Relaxed structures from a DFT study of the asymmetric 61° grain boundary (-7 -1 2)/(-5 3 2) in MnP-type RhSi

They can include metastable forms and reference structures, such as a clean host or a free molecule. Learned potentials proposed many of the starting structures, and made any amorphous part.

A form of the boundary (166 Rh and 166 Si atoms), relaxed in r2SCAN:
332
Lattice="8.9398 0 0.0042 -2.5782 16.5149 -0.0009 -2.8449 2.6672 31.2244" pbc="T T T"
Rh 7.471 0.307 0.139
Si 4.722 5.534 0.126
Rh 1.696 8.581 0.133
Si 0.472 14.364 0.279
Si 8.091 4.242 0.456
Rh 6.798 10.01 0.61
Si 3.83 13.054 0.616
Rh 3.711 1.79 0.672
Rh 3.826 10.65 0.84
Rh 0.786 2.452 0.874
Si 6.85 7.615 0.855
Si 2.71 16.436 1.048
Si 1.314 6.336 1.189
Rh 5.913 3.872 1.406
Rh 0.005 12.118 1.358
Si 6.075 15.115 1.366
Rh 2.964 4.535 1.636
Si 0.041 9.727 1.609
Rh 5.998 12.715 1.59
Si 7.542 2.013 1.815
Si 3.456 8.417 1.914
Si 1.963 0.754 2.137
Rh -0.864 5.965 2.144
Rh 2.216 14.207 2.075
Rh 5.124 6.618 2.344
Si 2.196 11.807 2.323
Rh -0.692 14.891 2.312
Si 0.785 4.143 2.593
Si 5.58 10.473 2.625
Si 4.153 2.861 2.9
Rh 1.254 8.058 2.879
Rh 4.47 16.253 2.882
Rh 4.159 0.477 3.126
Rh 7.218 8.666 3.09
Si 4.395 13.881 3.069
Si 2.933 6.242 3.293
Si -1.214 12.669 3.421
Rh 0.361 1.932 3.615
Si 6.351 4.935 3.629
Rh 3.399 10.121 3.591
Rh 0.424 10.791 3.832
Si -2.294 16.047 3.788
Rh 6.348 2.53 3.864
Si 5.041 8.319 4.095
Si 1.065 14.765 4.112
Rh 5.509 12.14 4.324
Rh 2.569 4.015 4.436
Si -0.487 7.023 4.361
Rh 2.632 12.827 4.545
Si 2.54 1.653 4.639
Rh -0.412 4.654 4.633
Si -1.764 10.39 4.752
Si 3.32 16.793 4.887
Rh -1.068 14.433 5.032
Rh 4.683 6.077 5.075
Si 1.64 9.128 5.08
Rh 1.717 6.683 5.344
Si 4.737 3.667 5.36
Rh 4.873 14.856 5.384
Si 0.472 12.514 5.484
Si 8.111 2.427 5.626
Rh 6.849 8.089 5.886
Si 3.789 11.241 5.893
Rh 1.17 16.504 5.889
Rh 0.809 0.579 6.059
Si 6.887 5.733 6.129
Rh 3.72 8.777 6.06
Si 2.651 14.55 6.12
Si 6.273 13.032 6.414
Rh -0.061 10.083 6.504
Rh 5.953 1.941 6.644
Si 1.535 4.658 6.712
Si 0.114 7.667 6.836
Rh 5.928 10.7 6.818
Si 4.967 16.72 6.878
Rh 3.04 2.781 7.028
Si 3.402 6.424 7.025
Rh -0.744 4.089 7.368
Si -0.491 15.7 7.424
Rh 5.266 4.646 7.526
Rh -0.56 13.364 7.454
Si 0.818 2.321 7.607
Si 2.046 9.749 7.631
Rh -2.901 14.975 8.008
Si -1.893 9.004 8.183
Rh 1.635 14.886 8.23
Si 1.41 12.344 8.267
Si 3.878 13.796 8.305
Si 2.413 17.135 8.321
Rh -1.534 6.654 8.42
Rh 3.601 11.363 8.365
Rh 3.311 7.988 8.701
Si 6.478 3.089 8.837
Rh -0.878 11.167 8.803
Si 5.13 6.591 8.943
Rh 2.802 5.132 8.967
Rh 0.433 8.631 9.021
Si 5.768 10.966 9.249
Si 0.413 4.964 9.42
Rh 4.155 2.585 9.493
Si -1.814 13.302 9.615
Si 1.993 1.566 9.689
Rh -0.328 2.573 9.711
Si -2.982 16.724 9.655
Rh -0.787 15.632 9.819
Rh 3.74 15.614 9.878
Si 1.76 7.044 10.2
Rh 4.908 12.927 10.42
Rh 0.491 13.005 10.402
Si 0.421 10.561 10.589
Si 2.685 11.9 10.583
Rh -1.91 9.461 10.659
Rh 2.572 9.555 10.708
Si 1.481 15.264 10.67
Si 5.322 1.08 10.96
Rh -0.453 6.75 11.036
Si 4.049 4.402 11.09
Si 6.329 5.795 11.078
Rh 4.016 6.785 11.1
Rh 1.845 3.383 11.299
Rh 6.235 3.369 11.264
Si 4.824 9.104 11.344
Si 6.132 11.409 11.845
Rh 0.517 17.207 11.765
Rh 4.995 17.261 11.789
Si 4.87 14.842 11.924
Si -1.756 16.144 11.973
Si -0.434 3.047 12.06
Rh -1.866 13.736 12.075
Rh 2.622 13.739 12.128
Si 0.828 5.295 12.418
Si -0.557 8.621 12.612
Rh 3.914 11.062 12.648
Rh 1.67 7.588 12.738
Rh 6.176 7.608 12.744
Rh -0.571 11.063 12.672
Si 1.669 10.011 12.817
Si 0.381 13.386 12.882
Rh -1.419 4.969 13.181
Si 2.985 2.553 13.32
Rh 3.069 4.97 13.256
Si 1.643 15.705 13.277
Si 5.27 3.874 13.404
Rh 0.752 1.512 13.483
Rh 5.188 1.477 13.493
Si 3.921 7.255 13.54
Si 5.178 9.537 13.979
Rh -0.598 15.33 14.058
Rh 3.904 15.36 14.053
Si 3.825 12.956 14.165
Si -2.833 14.264 14.222
Rh -2.907 11.857 14.322
Rh 1.583 11.87 14.333
Si 4.871 17.645 14.295
Si -0.26 3.441 14.674
Si -1.533 6.783 14.776
Rh -1.523 9.196 14.778
Rh 2.929 9.189 14.763
Rh 0.685 5.728 14.921
Rh 5.19 5.748 14.929
Si 0.703 8.127 14.895
Si -0.66 11.527 15.1
Rh 2.005 3.092 15.462
Rh 6.455 3.064 15.469
Si 0.593 13.818 15.504
Si 4.198 1.976 15.635
Si -0.681 17.206 15.593
Si 2.924 5.364 15.723
Rh -2.938 16.118 15.758
Rh 1.512 16.09 15.765
Si 4.177 7.655 16.128
Si 2.814 11.055 16.332
Rh -1.673 13.434 16.298
Rh 2.832 13.454 16.307
Rh 5.04 9.986 16.45
Rh 0.587 9.993 16.464
Si 5.05 12.399 16.452
Si 3.777 15.742 16.554
Si -1.354 1.537 16.932
Rh 1.934 7.312 16.894
Rh 6.424 7.325 16.906
Si 6.35 4.918 17.006
Si -0.308 6.226 17.063
Rh -0.387 3.822 17.174
Rh 4.115 3.852 17.169
Si -1.661 9.645 17.248
Si -0.404 11.927 17.688
Rh -1.671 17.705 17.735
Rh 2.764 17.67 17.744
Si -1.754 15.308 17.824
Si 0.532 16.629 17.908
Si 1.874 3.478 17.951
Rh 0.448 14.212 17.971
Rh 4.936 14.213 18.047
Si 3.136 5.796 18.345
Si 1.848 9.171 18.411
Rh -2.659 11.574 18.484
Rh 1.846 11.594 18.49
Rh -0.397 8.12 18.579
Rh 4.087 8.119 18.555
Si 4.074 10.561 18.615
Si 2.688 13.888 18.81
Rh 0.895 5.443 19.1
Rh 5.382 5.446 19.153
Si 3.951 16.135 19.167
Si 5.272 3.038 19.255
Si -1.353 4.34 19.304
Rh -1.478 1.921 19.439
Si -2.615 7.773 19.382
Rh 2.999 1.975 19.463
Si -1.308 10.078 19.884
Rh 1.672 15.799 19.928
Rh -2.719 15.813 19.964
Rh -0.5 12.397 20.128
Si -2.812 13.387 20.149
Si -0.532 14.78 20.138
Rh 3.969 12.432 20.192
Si -1.805 18.102 20.267
Rh 0.944 9.627 20.52
Si 2.036 3.918 20.558
Si 0.832 7.282 20.645
Si 3.096 8.621 20.638
Rh 5.427 9.721 20.569
Rh 3.026 6.177 20.826
Rh -1.391 6.255 20.807
Si 1.757 12.138 21.028
Rh -0.223 3.569 21.35
Rh 4.304 3.55 21.408
Rh 3.845 16.609 21.516
Si 1.523 17.616 21.539
Si 6.499 2.458 21.573
Si 5.331 5.88 21.613
Rh -0.639 16.597 21.735
Si 3.104 14.218 21.808
Si -2.251 8.216 21.979
Rh 3.084 10.551 22.206
Si -1.613 12.591 22.284
Rh 0.715 14.05 22.26
Rh 4.395 8.016 22.424
Si -2.961 16.093 22.391
Rh 0.206 11.194 22.527
Rh 5.051 12.528 22.807
Si 1.104 2.047 22.906
Si -0.361 5.387 22.923
Rh -0.084 7.819 22.862
Rh 1.882 4.296 22.998
Si 2.107 6.838 22.96
Si 5.41 10.178 23.044
Rh 6.417 4.207 23.22
Si 1.471 9.433 23.597
Si 2.699 16.862 23.62
Rh -1.749 14.536 23.702
Si 4.008 3.482 23.804
Rh 4.077 5.818 23.773
Rh 4.26 15.093 23.86
Si 0.115 12.758 24.203
Rh 0.477 16.401 24.2
Si -1.45 2.463 24.35
Rh -2.411 8.482 24.409
Si 3.403 11.515 24.392
Si 1.982 14.525 24.516
Rh -2.436 17.241 24.584
Rh 3.578 9.099 24.724
Si -2.756 6.15 24.814
Si 0.866 4.633 25.107
Si -3.37 13.449 25.099
Rh -0.203 10.406 25.168
Rh 2.708 18.603 25.169
Rh 2.347 2.678 25.338
Si -0.272 7.941 25.335
Rh -3.332 11.093 25.342
Si -4.594 16.755 25.601
Si 3.045 6.668 25.744
Rh -1.356 4.326 25.843
Rh 1.8 12.499 25.884
Si -1.22 15.515 25.867
Si 1.877 10.054 26.148
Rh 4.585 4.749 26.196
Rh -1.166 13.105 26.152
Si 0.197 2.389 26.341
Si 5.281 8.792 26.476
Rh 3.929 14.529 26.594
Si 0.977 17.529 26.589
Rh 0.885 6.355 26.682
Rh 0.947 15.167 26.792
Rh -1.992 7.042 26.904
Si 4.003 12.159 26.867
Si 2.452 4.418 27.116
Si -1.525 10.863 27.133
Si 5.811 3.135 27.439
Rh 3.093 8.391 27.396
Rh -2.832 16.652 27.364
Rh 0.118 9.061 27.637
Si -2.835 14.247 27.598
Rh 3.156 17.25 27.613
Si 4.73 6.513 27.807
Si 0.583 12.94 27.934
Rh -3.701 10.516 28.138
Rh -0.642 18.705 28.102
Si -0.878 5.301 28.158
Rh -0.953 2.929 28.345
Rh 2.263 11.124 28.348
Si -0.636 16.321 28.328
Si -2.063 8.709 28.602
Si 2.731 15.039 28.635
Rh 4.209 4.291 28.916
Si 1.32 7.375 28.905
Rh -1.608 12.564 28.883
Rh 4.38 13.217 29.084
Si 1.554 18.428 29.09
Rh 1.301 4.975 29.153
Si 0.06 10.765 29.314
Si -4.025 17.169 29.413
Rh -2.481 6.468 29.637
Si 3.476 9.456 29.618
Rh 0.553 14.648 29.592
Rh -2.397 15.31 29.822
Si -2.558 4.067 29.862
Rh 3.511 7.064 29.87
Si 2.203 12.846 30.039
Si 0.807 2.746 30.18
Rh -0.309 8.532 30.387
Si -3.333 11.567 30.373
Rh 2.73 16.73 30.354
Si -0.313 6.128 30.611
Rh -3.281 9.173 30.618
Rh -0.194 17.392 30.556
Si -4.575 14.941 30.772
Si 3.045 4.818 30.949
Rh 1.821 10.601 31.095
Si -1.205 13.648 31.102
Rh -3.954 18.875 31.089
